Relaxed surfaces of TaLi3Te4 (P-43m)

Miller indices refer to the conventional cell with roughly a = 6.5 Å. A slab's termination, or an adsorbate's site, needn't be the most stable one. Unless it was free, the lattice is the bulk crystal's, which may come from another functional.

A (110) slab (15 Li, 5 Ta and 20 Te atoms), relaxed in r2SCAN+rVV10:
40
Lattice="6.5193 0 0 0 9.2197 0 0 0 37.9493" pbc="T T F"
Te 1.562 5.497 7.95
Te 5.299 2.452 9.273
Li 0.638 7.737 9.398
Li 3.296 4.347 9.813
Ta 0.04 4.657 9.866
Te 4.85 6.582 10.386
Li 6.359 2.084 11.794
Te 1.559 4.231 11.995
Te 1.358 8.945 12.173
Li 0.056 6.443 12.529
Te 4.921 2.091 14.219
Li 3.158 9.199 14.253
Ta 6.407 9.164 14.352
Te 4.87 7.065 14.599
Te 1.468 0.101 16.438
Li 6.39 2.366 16.566
Te 1.47 4.616 16.83
Li 0.047 6.985 16.769
Te 4.989 2.437 18.975
Li 3.218 4.561 18.975
Ta 6.478 4.595 18.975
Te 4.947 6.724 18.975
Te 1.47 4.616 21.119
Li 0.047 6.985 21.181
Li 6.39 2.366 21.383
Te 1.468 0.101 21.511
Te 4.87 7.065 23.35
Ta 6.407 9.164 23.597
Te 4.921 2.091 23.73
Li 3.158 9.199 23.696
Li 0.056 6.443 25.42
Te 1.358 8.945 25.776
Te 1.559 4.231 25.954
Li 6.359 2.084 26.155
Te 4.85 6.582 27.563
Li 3.296 4.347 28.136
Ta 0.04 4.657 28.083
Li 0.638 7.737 28.552
Te 5.299 2.452 28.676
Te 1.562 5.497 29.999

A (320) slab (18 Li, 6 Ta and 24 Te atoms), relaxed in r2SCAN+rVV10 with the first 24 atoms held:
48
Lattice="6.5193 0 0 0 23.5058 0 0 0 28.753" pbc="T T F"
Te 1.514 22.118 11.678
Li 0 0.904 11.97
Ta 0 12.657 11.97
Li 3.26 12.657 11.97
Te 1.514 3.196 12.262
Te 5.005 14.757 12.39
Li 0 5.424 12.874
Te 5.005 19.598 13.358
Te 1.514 7.653 13.486
Li 0 9.945 13.778
Ta 0 21.698 13.778
Li 3.26 21.698 13.778
Te 1.514 12.237 14.07
Te 5.005 0.292 14.199
Li 0 14.465 14.683
Te 5.005 5.132 15.167
Te 1.514 16.693 15.295
Ta 0 7.233 15.587
Li 3.26 7.233 15.587
Li 0 18.985 15.587
Te 1.514 21.278 15.879
Te 5.005 9.333 16.007
Li 0 0 16.491
Te 5.005 14.173 16.975
Li 0.299 1.748 7.709
Te 1.553 4.046 8.052
Te 5.052 1.465 9.686
Te 1.538 12.699 9.903
Ta 0.03 3.629 10.137
Li 3.29 3.581 10.173
Te 5.06 5.692 10.516
Te 4.995 10.534 11.581
Li 0.523 19.537 11.577
Li 2.119 10.113 11.691
Te 1.534 2.177 17.1
Li 6.513 4.488 17.412
Ta 0.031 16.268 17.433
Li 3.299 16.345 17.384
Te 1.482 6.82 17.662
Te 5.129 18.381 17.921
Li 0.528 13.362 18.543
Te 5.012 23.071 18.71
Ta 0.027 1.69 19.208
Li 3.289 1.709 19.189
Te 1.569 15.695 19.454
Te 5.092 3.75 19.716
Li 0.398 22.355 20.457
Te 1.534 1.131 21.263

A (320) slab (27 Li, 9 Ta and 36 Te atoms), relaxed in r2SCAN+rVV10 with the first 24 atoms held:
72
Lattice="6.5193 0 0 0 23.5058 0 0 0 34.1774" pbc="T T F"
Li 0 14.465 14.683
Te 5.005 5.132 15.167
Te 1.514 16.693 15.295
Ta 0 7.233 15.587
Li 3.26 7.233 15.587
Li 0 18.985 15.587
Te 1.514 21.278 15.879
Te 5.005 9.333 16.007
Li 0 0 16.491
Te 5.005 14.173 16.975
Te 1.514 2.228 17.103
Li 0 4.52 17.395
Ta 0 16.273 17.395
Li 3.26 16.273 17.395
Te 1.514 6.813 17.687
Te 5.005 18.373 17.815
Li 0 9.041 18.299
Te 5.005 23.214 18.783
Te 1.514 11.269 18.911
Ta 0 1.808 19.203
Li 3.26 1.808 19.203
Li 0 13.561 19.203
Te 1.514 15.853 19.495
Te 5.005 3.908 19.623
Te 1.856 3.369 8.222
Te 5.093 1.58 10.027
Te 1.949 12.425 10.005
Li 2.34 1.279 10.235
Ta 0.239 3.588 10.201
Te 5.549 5.887 10.256
Li 3.545 3.992 10.362
Te 5.17 10.62 11.701
Te 1.506 22.296 11.718
Li 2.386 10.167 11.951
Ta 0.322 12.595 11.972
Te 5.555 14.896 12.065
Li 3.586 12.964 12.191
Li 6.509 1.13 12.333
Te 1.714 3.267 12.407
Li 6.513 5.445 12.8
Li 0.129 17.276 12.885
Te 5.126 19.525 13.237
Te 1.524 7.721 13.477
Li 3.242 21.511 13.738
Ta 0.021 21.696 13.761
Li 0.065 10.062 13.998
Te 1.748 12.243 14.178
Te 4.888 0.143 14.288
Li 0.168 18.242 20.008
Te 4.985 8.794 20.603
Te 1.599 20.431 20.772
Li 3.249 10.921 21.042
Ta 6.502 10.906 21.038
Li 6.405 22.594 21.141
Te 1.51 1.375 21.29
Te 5.04 13.036 21.433
Li 0.133 3.734 21.849
Te 5.011 17.772 22.129
Te 1.639 5.911 22.512
Li 0.013 8.147 22.836
Ta 0.079 19.772 22.829
Li 3.341 19.879 22.857
Te 1.46 10.51 23.116
Te 5.201 21.837 23.534
Li 0.397 16.737 23.74
Te 5.129 3.262 24.08
Ta 0.138 5.374 24.617
Li 3.401 5.393 24.583
Te 1.574 18.947 24.794
Te 5.197 7.418 25.176
Li 0.535 2.51 25.787
Te 1.656 4.778 26.653

A (211) slab (12 Li, 4 Ta and 16 Te atoms), relaxed in r2SCAN+rVV10 with the first 16 atoms held:
32
Lattice="9.2197 0 0 0 11.2918 0 0 0 26.8768" pbc="T T F"
Te 4.61 6.654 11.254
Ta 0 3.764 11.442
Te 0 6.387 11.442
Li 4.61 9.41 11.442
Li 2.305 1.882 12.773
Li 6.915 1.882 12.773
Te 2.468 10.417 12.867
Te 6.752 10.417 12.867
Te 0 2.89 13.915
Ta 4.61 0 14.104
Te 4.61 2.623 14.104
Li 0 5.646 14.104
Li 2.305 9.41 15.435
Li 6.915 9.41 15.435
Te 2.142 6.654 15.529
Te 7.078 6.654 15.529
Te 6.392 6.238 7.43
Te 2.288 7.59 7.865
Li 7.754 8.49 8.148
Ta 4.691 7.664 8.802
Te 5.624 10.108 8.973
Li 2.323 5.762 9.981
Li 6.821 5.561 10.086
Te 7.174 2.81 10.202
Te 2.123 2.922 10.244
Li 7.52 0.995 15.193
Te 4.659 10.469 16.602
Ta 9.178 7.52 16.729
Te 9.197 10.203 16.728
Li 2.365 5.977 18.071
Li 0.259 9.371 19.226
Te 0.068 6.719 19.263

A (211) slab (12 Li, 4 Ta and 16 Te atoms), relaxed in r2SCAN+rVV10 with the first 16 atoms held:
32
Lattice="9.2197 0 0 0 11.2918 0 0 0 26.8768" pbc="T T F"
Te 4.61 6.654 11.254
Ta 0 3.764 11.442
Te 0 6.387 11.442
Li 4.61 9.41 11.442
Li 2.305 1.882 12.773
Li 6.915 1.882 12.773
Te 2.468 10.417 12.867
Te 6.752 10.417 12.867
Te 0 2.89 13.915
Ta 4.61 0 14.104
Te 4.61 2.623 14.104
Li 0 5.646 14.104
Li 2.305 9.41 15.435
Li 6.915 9.41 15.435
Te 2.142 6.654 15.529
Te 7.078 6.654 15.529
Te 6.415 6.244 7.434
Te 2.3 7.527 7.832
Li 7.723 8.529 8.131
Ta 4.69 7.649 8.798
Te 5.574 10.111 8.953
Li 2.321 5.748 9.99
Li 6.827 5.56 10.094
Te 7.172 2.813 10.202
Te 2.12 2.917 10.24
Li 7.611 0.932 15.161
Te 4.655 10.467 16.597
Ta 9.179 7.521 16.729
Te 9.199 10.209 16.731
Li 2.363 5.986 18.075
Li 0.216 9.373 19.231
Te 0.065 6.724 19.265
